Relaxed crystal structures

W4Co15 (P63/m), relaxed in r2SCAN:
{"group": "P6_3/m", "cell": {"a": 11.064, "c": 4.103}, "sites": [["W", "2c", "1/3", "2/3", 0.25], ["W", "6h", 0.7541, 0.7212, 0.25], ["Co", "6h", 0.1207, 0.1365, 0.25], ["Co", "6h", 0.3951, 0.3024, 0.25], ["Co", "6h", 0.2313, 0.4047, 0.25], ["Co", "6h", 0.445, 0.934, 0.25], ["Co", "6h", 0.5452, 0.1907, 0.25]]}

Ta3Co16 (P63/m), relaxed in r2SCAN:
{"group": "P6_3/m", "cell": {"a": 11.121, "c": 4.139}, "sites": [["Ta", "6h", 0.7549, 0.7187, 0.25], ["Co", "6h", 0.119, 0.1364, 0.25], ["Co", "6h", 0.3967, 0.3047, 0.25], ["Co", "6h", 0.2292, 0.4166, 0.25], ["Co", "6h", 0.4533, 0.9265, 0.25], ["Co", "6h", 0.5551, 0.1972, 0.25], ["Co", "2c", "1/3", "2/3", 0.25]]}

Ta3Co16 (R3), relaxed in r2SCAN:
{"group": "R3", "cell": {"a": 11.137, "c": 6.234}, "sites": [["Ta", "9b", 0.1612, 0.8969, 0], ["Co", "3a", 0, 0, 0.0043], ["Co", "9b", 0.8367, 0.1046, -0.0082], ["Co", "9b", 0.427, 0.0578, -0.0014], ["Co", "9b", 0.5766, 0.9492, 0.0162], ["Co", "9b", 0.3173, 0.784, 0.0052], ["Co", "9b", 0.6784, 0.2098, -0.005]]}

Mn6Co13 (R-3), relaxed in r2SCAN:
{"group": "R-3", "cell": {"a": 17.6, "c": 4.943}, "sites": [["Mn", "18f", 0.3159, 0.7896, 0.0065], ["Mn", "18f", 0.4201, 0.0525, -0.0024], ["Co", "18f", 0.1583, 0.8959, 0.0026], ["Co", "3a", 0, 0, 0], ["Co", "3b", 0, 0, 0.5], ["Co", "18f", 0.3158, 0.7896, 0.5091], ["Co", "18f", 0.4237, 0.0528, 0.4967], ["Co", "18f", 0.1582, 0.8925, 0.5034]]}

VMn4Co14 (P-1), relaxed in r2SCAN:
{"group": "P-1", "cell": {"a": 10.261, "b": 10.256, "c": 4.926, "alpha": 80.86, "beta": 80.97, "gamma": 117.42}, "sites": [["V", "2i", 0.6333, 0.579, 0.2571], ["Mn", "2i", 0.1584, 0.8938, 0.3171], ["Mn", "2i", 0.4734, 0.6841, 0.9483], ["Mn", "2i", 0.7896, 0.4739, 0.5779], ["Mn", "2i", 0.1042, 0.2626, 0.2115], ["Co", "1a", 0, 0, 0], ["Co", "2i", 0.3144, 0.7902, 0.6329], ["Co", "2i", 0.9463, 0.3654, 0.8926], ["Co", "2i", 0.2605, 0.1528, 0.5283], ["Co", "2i", 0.4238, 0.0525, 0.8429], ["Co", "1b", 0, 0, 0.5], ["Co", "2i", 0.1619, 0.8968, 0.8159], ["Co", "2i", 0.3179, 0.7924, 0.1284], ["Co", "2i", 0.4771, 0.6883, 0.4467], ["Co", "2i", 0.6309, 0.5811, 0.7541], ["Co", "2i", 0.7928, 0.471, 0.0787], ["Co", "2i", 0.946, 0.3701, 0.3867], ["Co", "2i", 0.106, 0.2605, 0.7135], ["Co", "2i", 0.2626, 0.1562, 0.0212], ["Co", "2i", 0.4237, 0.0518, 0.3471]]}

Mn15Co21Zn2 (P-1), relaxed in r2SCAN:
{"group": "P-1", "cell": {"a": 10.316, "b": 10.321, "c": 4.954, "alpha": 80.74, "beta": 80.81, "gamma": 117.49}, "sites": [["Zn", "2i", 0.1578, 0.8906, 0.3142], ["Mn", "1a", 0, 0, 0], ["Mn", "2i", 0.3155, 0.7897, 0.6305], ["Mn", "2i", 0.4763, 0.6848, 0.9395], ["Mn", "2i", 0.6291, 0.5786, 0.2601], ["Mn", "2i", 0.9466, 0.3669, 0.9017], ["Mn", "2i", 0.1055, 0.2631, 0.2081], ["Mn", "2i", 0.2648, 0.1603, 0.5288], ["Mn", "2i", 0.422, 0.0522, 0.8425], ["Co", "2i", 0.789, 0.4735, 0.58], ["Co", "1b", 0, 0, 0.5], ["Co", "2i", 0.1583, 0.896, 0.8126], ["Co", "2i", 0.3145, 0.7838, 0.1334], ["Co", "2i", 0.4682, 0.6813, 0.444], ["Co", "2i", 0.6355, 0.5767, 0.7584], ["Co", "2i", 0.7897, 0.4736, 0.0802], ["Co", "2i", 0.9501, 0.374, 0.3977], ["Co", "2i", 0.1067, 0.2678, 0.7055], ["Co", "2i", 0.2621, 0.1551, 0.0314], ["Co", "2i", 0.4189, 0.0518, 0.3439]]}

Mn5Fe2Co12 (R3), relaxed in r2SCAN:
{"group": "R3", "cell": {"a": 17.581, "c": 4.935}, "sites": [["Fe", "3a", 0, 0, 0.5], ["Fe", "9b", 0.5796, 0.9476, 0.0014], ["Mn", "3a", 0, 0, 0], ["Mn", "9b", 0.3161, 0.7884, 0.0052], ["Mn", "9b", 0.6839, 0.2111, -0.0038], ["Mn", "9b", 0.4201, 0.0521, -0.0067], ["Co", "9b", 0.1585, 0.896, -0.0014], ["Co", "9b", 0.8424, 0.1047, -0.0028], ["Co", "9b", 0.3153, 0.7921, 0.5062], ["Co", "9b", 0.685, 0.2062, 0.4949], ["Co", "9b", 0.4237, 0.0529, 0.4946], ["Co", "9b", 0.5799, 0.9492, 0.5004], ["Co", "9b", 0.1566, 0.8907, 0.5004], ["Co", "9b", 0.8386, 0.1052, 0.4951]]}

Mn11Fe2Co25 (P-1), relaxed in r2SCAN:
{"group": "P-1", "cell": {"a": 10.321, "b": 10.3, "c": 4.951, "alpha": 80.69, "beta": 80.51, "gamma": 117.52}, "sites": [["Fe", "2i", 0.6311, 0.5869, 0.7623], ["Mn", "1a", 0, 0, 0], ["Mn", "2i", 0.4696, 0.6862, 0.958], ["Mn", "2i", 0.6359, 0.5795, 0.264], ["Mn", "2i", 0.7907, 0.4749, 0.5806], ["Mn", "2i", 0.1029, 0.2623, 0.2028], ["Mn", "2i", 0.4224, 0.0527, 0.8449], ["Co", "2i", 0.1576, 0.8967, 0.3209], ["Co", "2i", 0.3185, 0.7899, 0.6328], ["Co", "2i", 0.9492, 0.368, 0.889], ["Co", "2i", 0.2635, 0.1587, 0.5265], ["Co", "1b", 0, 0, 0.5], ["Co", "2i", 0.1606, 0.8922, 0.8179], ["Co", "2i", 0.3079, 0.7894, 0.1378], ["Co", "2i", 0.4739, 0.6884, 0.4548], ["Co", "2i", 0.7968, 0.4695, 0.0801], ["Co", "2i", 0.9427, 0.3652, 0.3919], ["Co", "2i", 0.0992, 0.2604, 0.7049], ["Co", "2i", 0.2614, 0.1532, 0.0309], ["Co", "2i", 0.4165, 0.0487, 0.3499]]}
